Relaxed structures from a DFT study of As on O's site in HfO2 (P21/c)

They can include metastable forms and reference structures, such as a clean host or a free molecule. Learned potentials proposed many of the starting structures, and made any amorphous part.

A periodic cell (AsHf48O95, net moment 1 μB), relaxed in HSE06:
144
Lattice="-4.2489 10.3633 -5.2169 4.2489 10.3633 5.2169 11.0918 -5.1816 -5.2374" pbc="T T T"
Hf 7.521 5.173 -8.861
O 6.012 6.433 -7.921
O 6.565 3.749 -7.702
O 6.597 9.061 -7.726
O 8.446 0.807 -7.016
O 3.312 6.007 -6.996
O 8.467 11.212 -7.034
O 8.28 5.743 -6.796
Hf 5.082 10.128 -6.754
Hf 5.041 4.96 -6.707
Hf 7.34 7.534 -6.375
Hf 7.302 2.332 -6.295
Hf 2.182 7.557 -6.305
O 9.079 3.333 -6.09
O 9.04 8.661 -6.055
O 9.059 -1.761 -6.042
O 3.891 3.431 -6.007
O -1.203 8.644 -6.019
O 3.902 8.626 -6.035
O 10.866 -3.992 -5.362
O 10.834 6.44 -5.369
O 10.844 11.594 -5.354
O 5.73 1.238 -5.334
O 10.865 1.251 -5.347
O 5.717 6.431 -5.324
O 0.614 6.452 -5.325
O 5.714 11.608 -5.346
O 0.654 11.661 -5.333
O 6.215 3.91 -5.116
O 1.098 9.13 -5.112
O 6.218 9.093 -5.13
O 8.036 1.722 -4.404
O 2.92 6.919 -4.401
O 8.029 6.953 -4.417
O 2.917 12.127 -4.412
O 8.004 12.054 -4.447
Hf 9.772 2.792 -4.158
Hf 4.666 7.971 -4.153
Hf 9.761 7.995 -4.161
Hf 9.692 13.093 -4.157
Hf 9.797 -2.407 -4.136
Hf 4.65 2.8 -4.128
Hf -0.478 8.003 -4.131
Hf 4.66 13.173 -4.142
Hf -0.147 13.261 -4.135
Hf 6.877 0.193 -3.704
Hf 12.036 0.247 -3.728
Hf 1.756 5.408 -3.693
Hf 6.885 5.405 -3.736
Hf 11.976 5.399 -3.726
Hf 6.849 10.548 -3.711
Hf 1.791 10.57 -3.691
Hf 11.984 10.555 -3.718
Hf 6.876 15.753 -3.708
As -2.448 12.591 -3.578
O 8.611 4.331 -3.471
O 8.581 -0.897 -3.442
O 3.481 4.328 -3.416
O -1.684 9.548 -3.446
O 3.503 9.504 -3.431
O 8.592 9.502 -3.431
O 8.575 14.646 -3.425
O 3.511 14.711 -3.436
O 5.305 1.326 -2.725
O 10.425 1.341 -2.745
O 0.182 6.52 -2.721
O 5.308 6.51 -2.725
O 10.418 6.516 -2.748
O 0.267 11.714 -2.723
O 5.301 11.69 -2.733
O 10.409 11.655 -2.745
O 5.306 16.887 -2.734
O 5.787 -1.334 -2.503
O 0.689 3.848 -2.494
O 5.795 3.841 -2.532
O 10.904 3.85 -2.529
O 0.644 9.034 -2.518
O 5.796 9.017 -2.509
O 10.903 9.013 -2.521
O 0.767 14.24 -2.5
O 5.79 14.194 -2.503
O 7.612 0.851 -1.82
O 2.484 6.037 -1.778
O 7.615 6.043 -1.822
O 12.713 6.035 -1.827
O 2.524 11.216 -1.793
O 7.607 11.225 -1.815
O 2.53 16.429 -1.793
O 2.487 0.862 -1.729
Hf 9.343 4.979 -1.555
Hf -0.883 15.354 -1.551
Hf 4.225 -0.203 -1.518
Hf -0.897 4.968 -1.519
Hf 4.228 4.983 -1.538
Hf -0.947 10.14 -1.516
Hf 4.234 10.147 -1.527
Hf 9.33 10.141 -1.546
Hf 4.238 15.331 -1.527
Hf 1.338 2.409 -1.111
Hf 6.486 2.385 -1.14
Hf 11.517 2.368 -1.122
Hf 1.317 7.58 -1.096
Hf 6.447 7.558 -1.104
Hf 11.566 7.553 -1.099
Hf 1.346 12.73 -1.076
Hf 6.435 12.725 -1.086
Hf 1.328 17.924 -1.079
O 8.206 3.435 -0.853
O 3.126 3.406 -0.804
O 13.245 3.432 -0.842
O 3.058 8.634 -0.832
O 8.163 8.644 -0.814
O 3.069 13.814 -0.818
O 9.988 6.438 -0.131
O 4.869 6.48 -0.113
O 4.872 11.62 -0.11
O 5.498 4.036 0.037
O 10.475 3.923 0.093
O 0.252 3.955 0.092
O 0.224 9.126 0.093
O 5.364 9.124 0.111
O 10.478 9.098 0.093
O 0.262 14.277 0.099
O 5.36 14.299 0.114
O 0.179 19.386 0.107
O 7.199 6.941 0.792
O 12.301 6.891 0.793
O 2.016 7.015 0.826
O 2.063 12.094 0.806
O 7.167 12.087 0.832
O 2.049 17.282 0.829
Hf 3.791 8.003 1.076
Hf 8.919 8.003 1.078
Hf 3.795 13.169 1.079
Hf 6.057 5.467 1.525
Hf 6.001 10.576 1.539
O 2.839 4.607 1.667
O 2.627 9.531 1.777
O 7.731 9.508 1.818
O 2.631 14.682 1.797
O 4.491 6.576 2.514
O 4.446 11.713 2.498
O 4.924 9.054 2.731
Hf 3.331 10.133 3.685

A periodic cell (AsHf48O95, charge +2, net moment 1 μB), relaxed in HSE06:
144
Lattice="-4.2489 10.3633 -5.2169 4.2489 10.3633 5.2169 11.0918 -5.1816 -5.2374" pbc="T T T"
Hf 7.385 5.313 -8.809
O 6.036 6.548 -7.891
O 6.581 3.829 -7.666
O 6.655 9.03 -7.736
O 8.47 6.148 -7.197
O 8.495 11.232 -7.067
O 8.468 0.884 -7.046
O 3.323 6.022 -7.014
Hf 5.094 10.147 -6.752
Hf 4.999 4.956 -6.674
Hf 7.286 2.364 -6.293
Hf 2.203 7.565 -6.323
Hf 7.291 7.575 -6.298
O 8.987 3.522 -6.05
O -1.139 8.505 -6.124
O 9.038 -1.713 -6.046
O 3.87 3.448 -5.992
O 3.926 8.63 -6.041
O 9.001 8.666 -6.009
O 10.846 1.263 -5.364
O 10.843 6.435 -5.37
O 0.813 11.72 -5.394
O 10.914 -3.878 -5.278
O 5.733 1.254 -5.345
O 0.629 6.444 -5.329
O 5.734 6.427 -5.311
O 5.736 11.614 -5.348
O 10.842 11.597 -5.343
O 6.189 3.911 -5.087
O 1.154 9.106 -5.136
O 6.218 9.096 -5.108
As -1.485 10.806 -4.802
O 8.074 6.851 -4.47
O 8.024 12.053 -4.45
O 8.06 1.723 -4.447
O 2.944 6.887 -4.427
O 2.998 12.098 -4.409
Hf 9.769 2.816 -4.154
Hf -0.424 7.93 -4.19
Hf 9.7 13.112 -4.155
Hf 9.731 -2.34 -4.144
Hf 4.638 2.781 -4.119
Hf 4.654 7.974 -4.135
Hf 9.759 7.991 -4.149
Hf 4.69 13.181 -4.13
Hf -0.283 13.279 -4.123
Hf 6.881 0.217 -3.733
Hf 11.997 0.213 -3.714
Hf 1.774 5.398 -3.711
Hf 6.868 5.386 -3.693
Hf 11.991 5.392 -3.711
Hf 1.809 10.596 -3.731
Hf 6.855 10.561 -3.694
Hf 11.969 10.579 -3.722
Hf 6.874 15.76 -3.716
O 8.602 -0.845 -3.437
O 3.448 4.27 -3.37
O 8.578 4.29 -3.409
O -1.755 9.509 -3.429
O 3.474 9.479 -3.417
O 8.57 9.467 -3.41
O 3.502 14.695 -3.421
O 8.613 14.691 -3.422
O 5.331 1.316 -2.756
O 10.432 1.335 -2.754
O 0.187 11.713 -2.765
O 0.198 6.515 -2.744
O 5.288 6.495 -2.712
O 10.437 6.519 -2.746
O 5.301 11.684 -2.716
O 10.41 11.694 -2.737
O 5.301 16.88 -2.733
O 5.835 -1.345 -2.534
O 5.771 3.846 -2.491
O 0.651 3.864 -2.524
O 10.903 3.851 -2.53
O 0.583 9.045 -2.534
O 5.775 9.016 -2.497
O 10.902 9.035 -2.524
O 0.71 14.23 -2.5
O 5.803 14.2 -2.506
O 2.519 0.949 -1.765
O 7.648 0.879 -1.845
O 2.486 6.039 -1.806
O 7.625 6.07 -1.823
O 12.743 6.059 -1.819
O 2.48 11.216 -1.818
O 7.617 11.242 -1.822
O 2.484 16.374 -1.781
Hf 4.304 -0.218 -1.561
Hf -0.928 5.004 -1.539
Hf 4.208 4.974 -1.522
Hf 9.352 4.986 -1.542
Hf 4.21 10.143 -1.524
Hf 9.325 10.143 -1.54
Hf -0.906 10.18 -1.502
Hf -0.898 15.319 -1.516
Hf 4.234 15.327 -1.54
Hf 1.227 2.478 -1.173
Hf 6.537 2.401 -1.138
Hf 11.537 2.368 -1.125
Hf 1.316 7.567 -1.099
Hf 6.441 7.56 -1.091
Hf 11.553 7.567 -1.111
Hf 1.339 12.738 -1.085
Hf 6.418 12.717 -1.084
Hf 1.328 17.905 -1.089
O 13.252 3.443 -0.834
O 8.208 3.494 -0.792
O 3.026 8.645 -0.804
O 8.152 8.655 -0.799
O 3.055 13.805 -0.823
O 2.999 3.419 -0.704
O 4.87 6.457 -0.115
O 9.991 6.452 -0.129
O 4.854 11.611 -0.104
O 0.265 3.915 0.103
O 10.508 3.933 0.092
O 5.392 3.987 0.104
O 0.235 9.113 0.098
O 5.345 9.113 0.12
O 10.48 9.111 0.081
O 0.24 14.275 0.103
O 5.346 14.293 0.104
O 0.165 19.446 0.137
O 2.075 6.882 0.784
O 7.188 6.936 0.807
O 12.296 6.912 0.787
O 2.061 12.083 0.794
O 7.162 12.066 0.813
O 2.055 17.3 0.822
Hf 3.784 7.978 1.081
Hf 8.914 8 1.073
Hf 3.768 13.174 1.058
Hf 6.054 5.443 1.531
Hf 5.999 10.561 1.525
O 2.59 4.202 1.827
O 2.618 9.49 1.821
O 7.739 9.52 1.81
O 2.608 14.694 1.788
O 4.442 6.519 2.495
O 4.436 11.714 2.512
O 4.929 9.044 2.748
Hf 3.336 10.129 3.701

A periodic cell (AsHf48O95, charge +4, net moment 1 μB), relaxed in HSE06:
144
Lattice="-4.2489 10.3633 -5.2169 4.2489 10.3633 5.2169 11.0918 -5.1816 -5.2374" pbc="T T T"
Hf 7.785 5.462 -8.791
O 6.17 6.555 -7.916
O 6.644 3.866 -7.79
O 6.659 9.06 -7.71
O 8.563 11.317 -7.057
O 8.445 0.781 -6.95
O 3.341 6.059 -7.009
O 8.512 6.094 -7.016
Hf 5.073 5.007 -6.718
Hf 5.081 10.153 -6.745
Hf 7.317 2.376 -6.301
Hf 2.193 7.572 -6.305
Hf 7.291 7.607 -6.287
O 9.073 -1.819 -6.064
O 9.037 3.448 -6.07
O 3.935 3.447 -6.049
O -1.117 8.597 -6.025
O 3.91 8.637 -6.045
O 9.023 8.704 -6.041
O 10.834 6.434 -5.356
O 5.756 11.626 -5.372
O 10.947 -4.244 -5.321
O 10.852 1.215 -5.332
O 5.743 1.251 -5.312
O 0.606 6.44 -5.318
O 5.734 6.45 -5.325
O 0.635 11.63 -5.325
O 10.838 11.633 -5.187
O 6.239 3.94 -5.141
O 1.133 9.135 -5.114
O 6.202 9.102 -5.109
O 8.045 1.76 -4.409
O 2.9 6.923 -4.412
O 8.036 6.927 -4.421
O -2.193 12.115 -4.388
O 2.949 12.104 -4.429
O 7.954 12.077 -4.402
Hf 4.678 2.812 -4.158
Hf 9.774 2.805 -4.152
Hf 9.738 7.991 -4.162
Hf 4.688 13.152 -4.164
Hf 9.73 -2.376 -4.119
Hf -0.338 7.995 -4.1
Hf 4.627 7.968 -4.138
Hf -0.474 13.147 -4.141
Hf 9.529 13.121 -3.953
Hf 11.925 5.402 -3.759
Hf 6.894 0.238 -3.713
Hf 11.98 0.191 -3.702
Hf 1.763 5.373 -3.697
Hf 6.877 5.4 -3.698
Hf 6.824 10.525 -3.683
Hf 1.796 10.608 -3.697
Hf 6.836 15.766 -3.685
Hf 11.946 10.438 -3.582
O -1.649 9.476 -3.462
O 3.526 14.682 -3.463
O 8.609 -0.866 -3.448
O 3.488 4.31 -3.45
O 8.621 4.341 -3.438
O 3.501 9.519 -3.428
O 8.586 9.5 -3.402
O 8.53 14.702 -3.362
O 5.295 1.322 -2.727
O 10.453 1.347 -2.722
O 0.18 6.51 -2.71
O 5.308 6.512 -2.738
O 10.402 6.524 -2.738
O 0.194 11.694 -2.723
O 5.301 11.686 -2.729
O 10.398 11.687 -2.662
O 5.282 16.907 -2.719
O 5.765 -1.308 -2.549
O 0.675 3.84 -2.491
O 5.805 3.839 -2.53
O 10.93 3.846 -2.517
O 0.682 9.023 -2.521
O 5.786 9.011 -2.49
O 10.883 9.01 -2.502
O 0.693 14.207 -2.522
O 5.8 14.202 -2.518
O 12.682 6.031 -1.857
O 2.516 0.867 -1.834
O 7.612 0.856 -1.827
O 2.497 6.026 -1.822
O 7.605 6.053 -1.76
O 2.492 11.22 -1.795
O 7.609 11.236 -1.817
O 2.525 16.325 -1.787
Hf 4.213 4.95 -1.562
Hf -0.86 15.351 -1.555
Hf 4.28 -0.137 -1.51
Hf -0.878 4.938 -1.492
Hf 9.335 4.967 -1.549
Hf -0.862 10.139 -1.524
Hf 4.209 10.148 -1.532
Hf 9.299 10.159 -1.512
Hf 4.243 15.3 -1.523
Hf 1.335 2.351 -1.071
Hf 6.471 2.383 -1.112
Hf 11.561 2.383 -1.123
Hf 1.319 7.521 -1.102
Hf 11.557 7.546 -1.104
Hf 6.408 7.563 -1.099
Hf 1.331 12.733 -1.079
Hf 6.447 12.749 -1.103
O 3.047 8.605 -0.854
O 3.032 3.44 -0.815
O 8.188 3.446 -0.837
O 3.055 13.801 -0.821
O 13.502 3.46 -0.667
O 8.137 8.652 -0.744
O 4.918 6.392 -0.16
O 9.964 6.453 -0.113
O 4.869 11.635 -0.118
As 0.929 18.154 -0.027
O 0.231 3.851 0.139
O 5.343 3.868 0.062
O 10.51 3.939 0.079
O 0.237 9.097 0.082
O 5.345 9.106 0.119
O 10.507 9.113 0.079
O 0.238 14.304 0.105
O 5.363 14.278 0.103
O 2.064 6.86 0.763
O 12.282 6.887 0.786
O 2.052 12.091 0.812
O 7.223 12.058 0.774
O 7.11 6.98 0.995
Hf 3.719 7.964 1.02
Hf 9.028 7.989 1.024
O 2.027 17.31 1.007
Hf 3.773 13.188 1.07
Hf 5.993 5.218 1.458
Hf 5.957 10.68 1.473
O 2.644 4.332 1.821
O 2.541 9.452 1.766
O 2.62 14.697 1.806
O 7.591 9.324 1.911
O 4.583 6.568 2.386
O 4.419 11.728 2.486
O 4.886 9.14 2.659
Hf 6.421 7.82 2.816
Hf 3.261 10.195 3.573

A periodic cell (AsHf48O95, charge +5), relaxed in HSE06:
144
Lattice="-4.2489 10.3633 -5.2169 4.2489 10.3633 5.2169 11.0918 -5.1816 -5.2374" pbc="T T T"
Hf 7.652 5.294 -8.953
O 6.135 6.465 -7.857
As 8.897 8.02 -7.908
O 7.232 8.708 -7.915
O 6.661 3.866 -7.727
O 8.585 6.423 -7.178
O 8.548 11.113 -7.203
O 8.491 0.9 -7.031
O 3.344 6.04 -7.032
Hf 5.012 4.913 -6.747
Hf 4.964 10.206 -6.669
Hf 7.291 2.386 -6.303
Hf 2.174 7.544 -6.313
Hf 7.025 7.471 -6.058
O 9.011 8.636 -6.138
O 9.028 -1.736 -6.031
O 3.876 3.437 -6.007
O 8.959 3.609 -5.999
O 3.911 8.623 -5.993
O -1.203 8.709 -5.993
O 10.813 1.327 -5.357
O 10.838 6.456 -5.377
O 0.671 11.647 -5.394
O 10.898 -3.927 -5.34
O 5.766 1.227 -5.347
O 0.602 6.455 -5.332
O 5.749 11.608 -5.32
O 10.903 11.663 -5.312
O 5.605 6.357 -5.226
O 6.2 9.076 -5.151
O 6.202 3.897 -5.112
O 1.113 9.133 -5.119
O 8.044 6.816 -4.474
O 8.103 11.987 -4.515
O 8.081 1.702 -4.428
O 2.896 6.897 -4.403
O 2.923 12.101 -4.432
O -2.217 12.137 -4.34
Hf -0.155 13.113 -4.299
Hf 9.755 -2.463 -4.214
Hf 9.735 2.87 -4.159
Hf 4.631 2.777 -4.143
Hf -0.454 8.004 -4.132
Hf 4.561 7.965 -4.06
Hf 9.801 7.958 -4.129
Hf 4.661 13.17 -4.123
Hf 9.733 13.152 -4.143
Hf 11.834 0.344 -3.821
Hf 6.903 0.19 -3.75
Hf 1.738 5.377 -3.7
Hf 12.004 5.391 -3.721
Hf 1.804 10.569 -3.701
Hf 6.877 10.568 -3.68
Hf 12.018 10.6 -3.679
Hf 6.848 15.743 -3.704
Hf 6.836 5.331 -3.628
O 8.576 9.43 -3.464
O 8.558 4.293 -3.379
O -1.676 9.537 -3.361
O 3.47 9.502 -3.391
O 8.564 14.629 -3.414
O 3.472 14.675 -3.419
O 8.835 -0.876 -3.343
O 3.434 4.244 -3.347
O 5.375 1.318 -2.772
O 10.419 6.507 -2.753
O 0.211 11.72 -2.753
O 10.423 1.296 -2.717
O 0.194 6.523 -2.716
O 5.292 6.517 -2.677
O 5.3 11.69 -2.718
O 10.425 11.708 -2.735
O 5.296 16.88 -2.729
O 0.546 14.285 -2.586
O 5.836 -1.336 -2.527
O 0.676 3.845 -2.498
O 5.765 3.847 -2.508
O 10.901 3.823 -2.535
O 0.665 9.045 -2.503
O 5.78 9.031 -2.507
O 10.903 9.019 -2.529
O 5.779 14.208 -2.511
O 7.642 11.253 -1.869
O 7.593 0.83 -1.804
O 2.57 0.978 -1.791
O 7.622 6.05 -1.8
O 12.733 6.041 -1.837
O 2.514 6.081 -1.844
O 2.49 11.235 -1.801
O 2.492 16.432 -1.809
Hf 4.256 -0.215 -1.572
Hf 9.344 10.147 -1.555
Hf -0.904 4.976 -1.541
Hf 4.209 5.017 -1.532
Hf 9.357 4.967 -1.526
Hf -0.817 10.133 -1.519
Hf 4.227 10.163 -1.498
Hf 4.225 15.338 -1.525
Hf -0.765 15.508 -1.418
Hf 6.512 2.416 -1.152
Hf 1.326 2.416 -1.103
Hf 11.57 2.357 -1.108
Hf 11.551 7.548 -1.115
Hf 1.348 7.56 -1.115
Hf 6.462 7.576 -1.081
Hf 6.419 12.723 -1.094
Hf 1.348 12.754 -1.087
Hf 1.387 17.973 -1.082
O 8.214 3.43 -0.828
O 13.285 3.411 -0.848
O 3.043 8.644 -0.796
O 8.18 8.662 -0.807
O 3.014 13.854 -0.803
O 2.984 3.637 -0.551
O 4.885 6.446 -0.086
O 10 6.429 -0.122
O 4.857 11.625 -0.099
O 5.473 3.951 0.047
O 10.506 3.89 0.087
O 0.237 3.984 0.084
O 0.249 9.116 0.088
O 5.357 9.118 0.116
O 10.521 9.093 0.095
O 0.208 14.315 0.109
O 5.337 14.283 0.098
O 0.212 19.468 0.107
O 2.114 6.782 0.747
O 7.201 6.935 0.801
O 12.312 6.871 0.778
O 7.193 12.036 0.764
O 2.051 12.094 0.784
O 2.084 17.299 0.812
Hf 3.808 7.992 1.07
Hf 8.926 7.996 1.073
Hf 3.786 13.164 1.08
Hf 6.06 5.446 1.516
Hf 6.013 10.584 1.533
O 2.605 9.466 1.799
O 7.73 9.485 1.829
O 2.613 14.675 1.821
O 4.422 6.526 2.519
O 4.45 11.701 2.514
O 4.934 9.038 2.719
Hf 3.345 10.134 3.665

A periodic cell (AsHf48O95, charge +6, net moment 1 μB), relaxed in HSE06:
144
Lattice="-4.2489 10.3633 -5.2169 4.2489 10.3633 5.2169 11.0918 -5.1816 -5.2374" pbc="T T T"
Hf 7.608 5.153 -9.014
As 8.197 7.948 -8.481
O 6.653 3.833 -7.756
O 6.255 6.438 -7.845
O 6.813 9.027 -7.594
O 8.474 0.908 -7.075
O 3.36 6.043 -7.027
O 8.73 7.141 -7.033
O 8.503 11.164 -7.043
Hf 4.997 4.885 -6.745
Hf 5.022 10.173 -6.707
Hf 7.292 2.389 -6.298
Hf 2.181 7.557 -6.312
O 9.078 -1.732 -6.018
O 3.882 3.414 -6.026
O 8.954 3.644 -6.007
Hf 6.919 7.498 -6.036
O 3.957 8.591 -6.013
O -1.223 8.736 -5.959
O 5.758 1.234 -5.357
O 10.831 1.281 -5.354
O 10.909 11.642 -5.363
O 0.666 11.652 -5.372
O 10.937 -3.94 -5.338
O 10.808 6.429 -5.328
O 0.586 6.471 -5.325
O 10.988 9.077 -5.266
O 5.729 11.587 -5.32
O 5.571 6.326 -5.222
O 6.207 3.894 -5.13
O 1.111 9.134 -5.115
O 6.174 9.068 -5.041
O 8.081 1.717 -4.454
O 8.042 6.877 -4.513
O 8.032 12.042 -4.454
O 2.863 6.926 -4.383
O -2.065 12.044 -4.386
O 2.914 12.115 -4.421
Hf 9.688 -2.429 -4.19
Hf 9.731 2.878 -4.157
Hf 9.687 13.115 -4.168
Hf -0.154 13.158 -4.246
Hf 4.632 2.778 -4.142
Hf -0.451 8.003 -4.131
Hf 4.655 13.159 -4.122
Hf 9.799 7.894 -4.021
Hf 4.535 7.978 -4.024
Hf 6.897 0.2 -3.74
Hf 11.893 0.4 -3.744
Hf 1.737 5.382 -3.7
Hf 12.009 5.382 -3.707
Hf 1.79 10.587 -3.705
Hf 6.852 10.566 -3.66
Hf 11.974 10.611 -3.713
Hf 6.834 15.732 -3.69
Hf 6.83 5.328 -3.632
O 8.578 9.429 -3.515
O 8.695 -0.868 -3.404
O 3.454 4.287 -3.401
O 8.569 4.32 -3.39
O 3.461 9.527 -3.392
O 3.509 14.693 -3.428
O 8.587 14.653 -3.429
O -1.704 9.599 -3.306
O -1.768 14.441 -3.309
O 5.354 1.326 -2.758
O 10.406 11.688 -2.758
O 10.413 1.365 -2.722
O 0.182 6.528 -2.716
O 5.296 6.52 -2.683
O 10.431 6.505 -2.692
O 0.221 11.716 -2.74
O 5.289 11.697 -2.705
O 5.306 16.886 -2.717
O 0.663 14.269 -2.583
O 5.83 -1.33 -2.519
O 5.782 3.848 -2.524
O 0.637 3.858 -2.482
O 10.899 3.862 -2.526
O 0.651 9.039 -2.497
O 5.758 9.039 -2.476
O 10.921 9.013 -2.542
O 5.788 14.209 -2.496
O 7.623 0.84 -1.82
O 2.539 0.919 -1.805
O 2.489 6.041 -1.807
O 7.63 6.069 -1.826
O 12.748 6.059 -1.835
O 2.468 11.237 -1.779
O 7.623 11.224 -1.836
O 2.506 16.444 -1.825
Hf 4.26 -0.206 -1.563
Hf -0.928 5.01 -1.563
Hf 9.338 10.155 -1.554
Hf -0.76 15.549 -1.586
Hf 4.21 4.994 -1.54
Hf 9.338 4.965 -1.507
Hf -0.773 10.145 -1.497
Hf 4.213 10.179 -1.495
Hf 4.226 15.342 -1.519
Hf 1.34 2.392 -1.185
Hf 6.506 2.39 -1.15
Hf 11.525 2.391 -1.085
Hf 11.557 7.549 -1.095
Hf 1.349 7.552 -1.107
Hf 6.457 7.582 -1.091
Hf 6.407 12.72 -1.086
Hf 1.316 12.755 -1.098
Hf 1.405 17.964 -1.098
O 13.264 3.426 -0.853
O 8.202 3.432 -0.827
O 3.051 8.633 -0.817
O 8.196 8.649 -0.83
O 2.976 13.875 -0.799
O 3.062 3.491 -0.716
O 4.886 6.449 -0.099
O 10.012 6.429 -0.107
O 4.837 11.637 -0.098
O 5.468 3.962 0.044
O 10.484 3.896 0.103
O 0.257 9.103 0.086
O 5.365 9.13 0.107
O 10.523 9.097 0.084
O 5.319 14.291 0.106
O 0.19 19.424 0.07
O 0.344 3.909 0.233
O 2.104 6.875 0.803
O 7.214 6.94 0.784
O 12.317 6.855 0.779
O 1.995 12.145 0.804
O 7.177 12.059 0.784
O 2.062 17.322 0.822
Hf 3.829 8.017 1.046
Hf 8.933 8 1.07
Hf 3.754 13.171 1.071
Hf 6.097 5.438 1.485
Hf 6.02 10.575 1.522
O 2.629 9.509 1.773
O 7.736 9.481 1.824
O 2.574 14.696 1.8
O 4.445 6.527 2.478
O 4.446 11.706 2.492
O 4.931 9.03 2.711
Hf 3.34 10.141 3.652

A periodic cell (AsHf48O95, charge +6, net moment 1 μB), relaxed in HSE06:
144
Lattice="-4.2489 10.3633 -5.2169 4.2489 10.3633 5.2169 11.0918 -5.1816 -5.2374" pbc="T T T"
Hf 7.675 5.152 -9.08
As 8.075 7.954 -8.428
O 6.569 6.799 -8.15
O 6.662 4.011 -7.706
O 7.054 9.094 -7.432
O 8.455 0.985 -7.121
O 3.445 6.147 -7.101
O 8.741 6.961 -7.107
O 8.569 11.31 -7.084
Hf 4.967 4.893 -6.687
Hf 5.04 10.168 -6.686
Hf 7.273 2.436 -6.292
Hf 2.19 7.564 -6.315
O 9.1 -1.684 -6.073
O 3.847 3.48 -5.972
O 8.944 3.655 -6.002
O -1.229 8.724 -5.986
O 3.914 8.657 -5.977
Hf 7.198 7.619 -5.87
O 10.91 -3.979 -5.435
O 10.88 1.16 -5.352
O 0.64 11.646 -5.357
O 10.866 11.653 -5.356
O 5.756 1.25 -5.334
O 5.727 6.381 -5.319
O 10.834 6.443 -5.344
O 0.605 6.47 -5.329
O 5.737 11.607 -5.323
O 6.176 3.886 -5.089
O 1.112 9.123 -5.119
O 6.151 9.108 -4.999
O 11.539 -1.534 -4.657
O 8.103 1.682 -4.497
O 8.035 12.061 -4.457
O 2.929 6.849 -4.445
O 2.927 12.08 -4.424
Hf 9.56 -2.451 -4.297
O 8.118 6.824 -4.333
O -2.186 12.086 -4.349
Hf 9.73 2.864 -4.155
Hf -0.45 8.007 -4.154
Hf -0.203 13.154 -4.205
Hf 9.669 13.157 -4.168
Hf 4.624 2.765 -4.103
Hf 9.819 7.991 -4.061
Hf 4.643 13.158 -4.116
Hf 4.557 7.98 -4.047
Hf 11.941 10.651 -3.751
Hf 6.905 0.204 -3.733
Hf 11.961 0.402 -3.678
Hf 1.753 5.384 -3.691
Hf 11.991 5.393 -3.725
Hf 1.789 10.57 -3.696
Hf 6.808 15.722 -3.692
Hf 6.826 5.317 -3.62
Hf 6.858 10.596 -3.644
O 8.733 -0.904 -3.372
O 3.431 4.251 -3.356
O 8.539 4.254 -3.363
O 3.445 9.473 -3.365
O 8.587 9.48 -3.437
O 3.51 14.694 -3.421
O 8.582 14.672 -3.376
O -1.665 9.583 -3.347
O -1.758 14.383 -3.23
O 5.366 1.312 -2.742
O 10.429 1.352 -2.726
O 0.188 6.546 -2.735
O 5.292 6.503 -2.714
O 10.414 6.522 -2.714
O 0.236 11.702 -2.745
O 5.289 11.699 -2.701
O 10.398 11.782 -2.736
O 5.32 16.88 -2.715
O 0.668 14.249 -2.556
O 5.837 -1.33 -2.522
O 5.764 3.833 -2.492
O 10.887 3.867 -2.529
O 0.648 9.043 -2.491
O 5.77 9.034 -2.464
O 10.927 9.069 -2.533
O 5.796 14.219 -2.476
O 0.609 3.883 -2.398
O 12.75 6.105 -1.886
O 2.54 0.913 -1.792
O 7.657 0.861 -1.838
O 7.592 6.021 -1.778
O 2.509 6.07 -1.833
O 2.485 11.226 -1.79
O 7.628 11.269 -1.817
O 2.507 16.427 -1.813
Hf -0.99 5.097 -1.664
Hf 4.26 -0.214 -1.557
Hf 4.204 4.981 -1.518
Hf 9.317 4.958 -1.508
Hf -0.793 10.17 -1.511
Hf 4.216 10.157 -1.49
Hf 9.329 10.175 -1.529
Hf 4.22 15.34 -1.507
Hf -0.786 15.465 -1.528
Hf 1.335 2.364 -1.18
Hf 11.496 7.543 -1.163
Hf 6.497 2.377 -1.123
Hf 11.524 2.408 -1.09
Hf 1.354 7.551 -1.1
Hf 6.459 7.573 -1.085
Hf 1.345 12.746 -1.103
Hf 6.388 12.724 -1.068
Hf 1.378 17.944 -1.115
O 8.186 3.43 -0.802
O 13.215 3.511 -0.808
O 3.045 8.635 -0.798
O 8.195 8.659 -0.814
O 3.027 13.834 -0.82
O 3.026 3.507 -0.682
O 4.891 6.444 -0.104
O 9.975 6.44 -0.128
O 4.844 11.63 -0.102
O 0.08 14.311 0.035
O 5.439 3.942 0.078
O 10.465 3.909 0.112
O 0.232 9.082 0.085
O 5.364 9.12 0.114
O 10.54 9.096 0.088
O 5.323 14.288 0.144
O 0.188 19.397 0.061
O 12.271 6.791 0.679
O 2.13 6.853 0.773
O 7.201 6.95 0.809
O 2.022 12.129 0.793
O 7.181 12.051 0.787
O 2.058 17.33 0.795
Hf 3.83 8.001 1.061
Hf 8.927 8.001 1.075
Hf 3.749 13.172 1.081
Hf 6.082 5.431 1.497
Hf 6.017 10.567 1.514
O 2.57 14.742 1.733
O 2.6 9.484 1.767
O 7.744 9.492 1.823
O 4.437 6.493 2.49
O 4.466 11.712 2.458
O 4.919 9.026 2.704
Hf 3.321 10.141 3.626
